Monoclinic LiCd2GaSe3S from first principles

This crystal was modelled from LiCd2GaS4 (I-42m; itself a constructed crystal) by replacing 75% of the S by Se in an ordered pattern.

Method
Structure relaxed by PBEsol in the program GPAW. Also run on that structure: the hybrid HSE06 (VASP). Relaxed separately: the machine-learned potential MACE-MPA-0.

Computing times, on virtual CPUs of a shared Intel Xeon server
Method | k-points | One run
PBEsol (GPAW) | 6×6×6 | 5.2 min on 2 CPUs
HSE06 (VASP) | 3×3×3 | not given
MACE-MPA-0 | n/a | under 1 s on 1 CPU
One run is the wall time to compute the 8-atom cell from scratch, at fixed geometry with those k-points, plus any analysis of its bands, orbitals and charges, which differs between methods.

The formation energy's elemental references include the S8 molecule.

Properties
Property | PBEsol | HSE06 | MACE-MPA-0
Band gap (eV) | 1.42 | 2.52 | n/a
Formation energy (eV/atom) | −0.749 | n/a | −0.792
Volume per atom (Å³) | 24.78 | n/a | 26.16
Bulk modulus (GPa) | 46 | n/a | 38
Harmonic-mean electron mass (m_e) | 0.150 | n/a | n/a
Harmonic-mean hole mass (m_e) | 0.36 | n/a | n/a
Shear modulus (GPa) | 17 | n/a | 16
Debye temperature from elasticity (K) | 214 | n/a | 212

In PBEsol the gap is direct; the valence edge is mainly Se p.

Stability
At 0 K, PBEsol finds no imaginary vibration at the zone centre.

Structure
{"space_group": "Cm (No. 8)", "abc_angstrom": [8.387, 8.36, 7.009], "angles": [90, 126.21, 90], "sites": [["Li", "2a", 0.0205, 0, 0.014], ["Se", "2a", 0.852, 0, 0.2255], ["Se", "4b", 0.382, 0.2435, 0.7705], ["S", "2a", 0.3796, 0, 0.2316], ["Ga", "2a", 0.4945, 0, 0.0017], ["Cd", "4b", 0.4948, 0.2442, 0.4932]]}

Li has 1 S at 2.44 and 3 Se at 2.55 to 2.58 Å; Cd has 1 S at 2.52 and 3 Se at 2.62 Å; Ga has 1 S at 2.32 and 3 Se at 2.42 to 2.43 Å.